Relaxed structures from a DFT study of Mo(C6H6)2(NH3) adsorbed on Mo/N-terminated β-Mo2N(001)

They can include metastable forms and reference structures, such as a clean host or a free molecule. Learned potentials proposed many of the starting structures, and made any amorphous part.

A slab (C12H15Mo109N55), relaxed in rev-vdW-DF2 with the first 108 atoms held:
191
Lattice="12.7318 0 0 0 12.7318 0 0 0 27.5" pbc="T T F"
Mo 2.132 0 6
Mo 6.376 0 6
Mo 10.62 0 6
Mo 2.132 4.244 6
Mo 6.376 4.244 6
Mo 10.62 4.244 6
Mo 2.132 8.488 6
Mo 6.376 8.488 6
Mo 10.62 8.488 6
N 0.01 0 6.094
N 4.254 0 6.094
N 8.498 0 6.094
N 0.01 4.244 6.094
N 4.254 4.244 6.094
N 8.498 4.244 6.094
N 0.01 8.488 6.094
N 4.254 8.488 6.094
N 8.498 8.488 6.094
Mo 0.01 2.122 6.189
Mo 4.254 2.122 6.189
Mo 8.498 2.122 6.189
Mo 0.01 6.366 6.189
Mo 4.254 6.366 6.189
Mo 8.498 6.366 6.189
Mo 0.01 10.61 6.189
Mo 4.254 10.61 6.189
Mo 8.498 10.61 6.189
Mo 2.132 2.122 7.997
Mo 6.376 2.122 7.997
Mo 10.62 2.122 7.997
Mo 2.132 6.366 7.997
Mo 6.376 6.366 7.997
Mo 10.62 6.366 7.997
Mo 2.132 10.61 7.997
Mo 6.376 10.61 7.997
Mo 10.62 10.61 7.997
N 2.132 0 8.091
N 6.376 0 8.091
N 10.62 0 8.091
N 2.132 4.244 8.091
N 6.376 4.244 8.091
N 10.62 4.244 8.091
N 2.132 8.488 8.091
N 6.376 8.488 8.091
N 10.62 8.488 8.091
Mo 0.01 0 8.185
Mo 4.254 0 8.185
Mo 8.498 0 8.185
Mo 0.01 4.244 8.185
Mo 4.254 4.244 8.185
Mo 8.498 4.244 8.185
Mo 0.01 8.488 8.185
Mo 4.254 8.488 8.185
Mo 8.498 8.488 8.185
Mo 0.01 2.122 9.993
Mo 4.254 2.122 9.993
Mo 8.498 2.122 9.993
Mo 0.01 6.366 9.993
Mo 4.254 6.366 9.993
Mo 8.498 6.366 9.993
Mo 0.01 10.61 9.993
Mo 4.254 10.61 9.993
Mo 8.498 10.61 9.993
N 2.132 2.122 10.088
N 6.376 2.122 10.088
N 10.62 2.122 10.088
N 2.132 6.366 10.088
N 6.376 6.366 10.088
N 10.62 6.366 10.088
N 2.132 10.61 10.088
N 6.376 10.61 10.088
N 10.62 10.61 10.088
Mo 2.132 0 10.182
Mo 6.376 0 10.182
Mo 10.62 0 10.182
Mo 2.132 4.244 10.182
Mo 6.376 4.244 10.182
Mo 10.62 4.244 10.182
Mo 2.132 8.488 10.182
Mo 6.376 8.488 10.182
Mo 10.62 8.488 10.182
Mo 0.01 0 11.99
Mo 4.254 0 11.99
Mo 8.498 0 11.99
Mo 0.01 4.244 11.99
Mo 4.254 4.244 11.99
Mo 8.498 4.244 11.99
Mo 0.01 8.488 11.99
Mo 4.254 8.488 11.99
Mo 8.498 8.488 11.99
N 0.01 2.122 12.084
N 4.254 2.122 12.084
N 8.498 2.122 12.084
N 0.01 6.366 12.084
N 4.254 6.366 12.084
N 8.498 6.366 12.084
N 0.01 10.61 12.084
N 4.254 10.61 12.084
N 8.498 10.61 12.084
Mo 2.132 2.122 12.178
Mo 6.376 2.122 12.178
Mo 10.62 2.122 12.178
Mo 2.132 6.366 12.178
Mo 6.376 6.366 12.178
Mo 10.62 6.366 12.178
Mo 2.132 10.61 12.178
Mo 6.376 10.61 12.178
Mo 10.62 10.61 12.178
Mo 6.387 0.002 13.939
Mo 6.376 4.268 13.882
N 4.256 4.234 14.043
N 8.494 4.225 14.04
N 8.496 8.469 14.022
N 0.004 0 14.058
Mo 10.593 0.006 14.126
N 0.011 4.241 14.089
N 0.012 8.491 14.066
N 4.269 8.49 14.056
Mo 6.387 8.469 14.131
Mo 10.604 8.501 14.149
N 4.265 12.714 14.061
N 8.488 12.715 14.077
Mo 2.17 4.222 14.196
Mo 10.589 4.232 14.194
Mo 2.133 8.507 14.16
Mo 0.046 10.61 14.248
Mo 4.184 10.6 14.249
Mo 8.536 10.608 14.237
Mo 2.129 12.724 14.152
Mo 4.247 2.108 14.267
Mo 8.551 2.107 14.256
Mo 12.729 2.127 14.265
Mo 0.001 6.363 14.268
Mo 4.27 6.36 14.253
Mo 8.48 6.36 14.256
N 6.385 4.226 15.898
Mo 2.118 2.118 15.98
Mo 10.636 2.129 15.985
Mo 6.377 6.3 15.989
Mo 2.115 6.366 15.962
Mo 10.635 6.378 15.971
Mo 4.207 8.503 16.045
Mo 2.132 10.598 15.981
Mo 10.564 10.629 16
N 6.357 12.653 15.991
Mo 6.396 2.176 16.066
Mo 4.211 4.25 16.103
Mo 8.563 4.232 16.092
Mo 0.01 4.256 16.08
Mo 0.034 8.47 16.06
Mo 8.509 8.569 16.055
Mo 0.072 12.726 16.052
Mo 4.153 12.717 16.09
Mo 8.535 12.566 16.213
N 10.704 0.066 16.254
N 6.329 8.382 16.268
N 10.639 8.483 16.283
Mo 6.491 10.546 16.315
N 2.105 4.237 16.382
N 10.657 4.262 16.383
N 2.122 8.489 16.353
N 2.12 12.722 16.4
Mo 6.127 0.333 17.89
C 8.123 9.98 17.856
C 9.111 11.081 17.856
H 10.207 10.772 18.023
H 8.544 8.932 18.074
C 6.341 2.793 18.183
C 6.468 5.76 18.169
C 7.638 3.529 18.269
C 5.108 3.641 18.287
C 7.687 4.942 18.27
C 5.193 5.053 18.296
C 6.853 10.169 18.544
H 8.591 5.427 18.648
H 4.33 5.623 18.65
C 8.791 12.317 18.567
H 8.492 2.974 18.667
H 4.213 3.199 18.731
H 6.515 6.734 18.674
H 9.624 0.258 18.793
H 6.28 9.273 18.803
H 6.358 2.011 19.024
H 3.698 1.176 19.055
N 4.372 0.474 19.379
C 6.693 11.318 19.402
H 3.879 12.308 19.361
C 7.657 12.347 19.476
H 5.925 11.26 20.18
H 7.686 0.28 20.344
H 4.607 0.685 20.357

A slab (C12H15Mo109N55), relaxed in rev-vdW-DF2 with the first 108 atoms held:
191
Lattice="12.7318 0 0 0 12.7318 0 0 0 27.5" pbc="T T F"
Mo 2.132 0 6
Mo 6.376 0 6
Mo 10.62 0 6
Mo 2.132 4.244 6
Mo 6.376 4.244 6
Mo 10.62 4.244 6
Mo 2.132 8.488 6
Mo 6.376 8.488 6
Mo 10.62 8.488 6
N 0.01 0 6.094
N 4.254 0 6.094
N 8.498 0 6.094
N 0.01 4.244 6.094
N 4.254 4.244 6.094
N 8.498 4.244 6.094
N 0.01 8.488 6.094
N 4.254 8.488 6.094
N 8.498 8.488 6.094
Mo 0.01 2.122 6.189
Mo 4.254 2.122 6.189
Mo 8.498 2.122 6.189
Mo 0.01 6.366 6.189
Mo 4.254 6.366 6.189
Mo 8.498 6.366 6.189
Mo 0.01 10.61 6.189
Mo 4.254 10.61 6.189
Mo 8.498 10.61 6.189
Mo 2.132 2.122 7.997
Mo 6.376 2.122 7.997
Mo 10.62 2.122 7.997
Mo 2.132 6.366 7.997
Mo 6.376 6.366 7.997
Mo 10.62 6.366 7.997
Mo 2.132 10.61 7.997
Mo 6.376 10.61 7.997
Mo 10.62 10.61 7.997
N 2.132 0 8.091
N 6.376 0 8.091
N 10.62 0 8.091
N 2.132 4.244 8.091
N 6.376 4.244 8.091
N 10.62 4.244 8.091
N 2.132 8.488 8.091
N 6.376 8.488 8.091
N 10.62 8.488 8.091
Mo 0.01 0 8.185
Mo 4.254 0 8.185
Mo 8.498 0 8.185
Mo 0.01 4.244 8.185
Mo 4.254 4.244 8.185
Mo 8.498 4.244 8.185
Mo 0.01 8.488 8.185
Mo 4.254 8.488 8.185
Mo 8.498 8.488 8.185
Mo 0.01 2.122 9.993
Mo 4.254 2.122 9.993
Mo 8.498 2.122 9.993
Mo 0.01 6.366 9.993
Mo 4.254 6.366 9.993
Mo 8.498 6.366 9.993
Mo 0.01 10.61 9.993
Mo 4.254 10.61 9.993
Mo 8.498 10.61 9.993
N 2.132 2.122 10.088
N 6.376 2.122 10.088
N 10.62 2.122 10.088
N 2.132 6.366 10.088
N 6.376 6.366 10.088
N 10.62 6.366 10.088
N 2.132 10.61 10.088
N 6.376 10.61 10.088
N 10.62 10.61 10.088
Mo 2.132 0 10.182
Mo 6.376 0 10.182
Mo 10.62 0 10.182
Mo 2.132 4.244 10.182
Mo 6.376 4.244 10.182
Mo 10.62 4.244 10.182
Mo 2.132 8.488 10.182
Mo 6.376 8.488 10.182
Mo 10.62 8.488 10.182
Mo 0.01 0 11.99
Mo 4.254 0 11.99
Mo 8.498 0 11.99
Mo 0.01 4.244 11.99
Mo 4.254 4.244 11.99
Mo 8.498 4.244 11.99
Mo 0.01 8.488 11.99
Mo 4.254 8.488 11.99
Mo 8.498 8.488 11.99
N 0.01 2.122 12.084
N 4.254 2.122 12.084
N 8.498 2.122 12.084
N 0.01 6.366 12.084
N 4.254 6.366 12.084
N 8.498 6.366 12.084
N 0.01 10.61 12.084
N 4.254 10.61 12.084
N 8.498 10.61 12.084
Mo 2.132 2.122 12.178
Mo 6.376 2.122 12.178
Mo 10.62 2.122 12.178
Mo 2.132 6.366 12.178
Mo 6.376 6.366 12.178
Mo 10.62 6.366 12.178
Mo 2.132 10.61 12.178
Mo 6.376 10.61 12.178
Mo 10.62 10.61 12.178
N 8.497 4.233 14.046
N 4.253 4.253 14.021
N 4.254 8.485 14.035
N 8.499 8.483 14.02
N 0.002 0.001 14.053
N 0.013 4.236 14.065
Mo 6.374 4.288 14.095
Mo 6.407 8.418 14.067
N 0.009 8.491 14.052
Mo 10.604 8.498 14.077
Mo 2.153 12.713 14.132
N 4.257 12.722 14.061
N 8.469 12.73 14.09
Mo 6.345 0.011 14.232
Mo 10.603 0.012 14.174
Mo 4.249 2.13 14.223
Mo 2.147 4.24 14.153
Mo 10.621 4.208 14.152
Mo 4.291 6.366 14.239
Mo 2.123 8.475 14.151
Mo 0.071 10.607 14.248
Mo 4.187 10.605 14.231
Mo 8.538 10.617 14.228
Mo 8.535 2.103 14.263
Mo 12.69 2.11 14.258
Mo 0.024 6.356 14.257
Mo 8.483 6.376 14.258
Mo 10.66 6.345 15.935
Mo 2.209 2.096 15.997
Mo 10.606 2.107 15.983
Mo 8.573 4.259 16.031
Mo 2.113 6.343 15.975
Mo 6.395 6.404 15.98
Mo 4.233 8.44 16.021
Mo 0.104 8.471 16.05
Mo 2.133 10.593 15.971
Mo 10.564 10.588 16.001
Mo 12.707 12.715 16.048
Mo 6.315 2.287 16.088
Mo 4.232 4.2 16.052
Mo 12.717 4.25 16.06
N 10.698 8.425 16.148
Mo 8.53 8.621 16.138
Mo 6.324 10.477 16.056
Mo 8.508 12.668 16.13
Mo 4.236 0.154 16.175
N 6.431 4.396 16.213
N 2.103 4.244 16.287
N 6.372 8.44 16.27
N 2.069 12.661 16.263
N 10.627 0.003 16.351
N 6.415 0.285 16.421
N 10.637 4.223 16.353
N 2.182 8.461 16.351
C 3.785 1.653 17.799
C 4.75 2.77 17.766
C 9.291 10.042 17.909
H 10.439 10.251 17.949
H 2.695 1.956 18.008
H 4.321 3.809 18.047
Mo 6.27 11.634 17.974
C 6.065 2.583 18.375
H 9.887 7.997 18.399
C 9.035 8.685 18.386
H 3.926 10.227 18.513
C 8.545 11.191 18.512
C 4.145 0.435 18.55
H 6.646 3.488 18.572
H 9.18 12.072 18.688
H 3.304 12.55 18.88
H 5.198 9.342 19.104
N 4.784 10.282 19.08
C 6.228 1.521 19.327
C 8.062 8.464 19.426
C 5.282 0.525 19.462
C 7.616 10.875 19.593
H 7.912 7.442 19.783
H 7.075 1.562 20.016
C 7.432 9.51 20.027
H 4.52 10.522 20.044
H 5.303 12.62 20.349
H 7.483 11.649 20.361
H 6.786 9.326 20.892
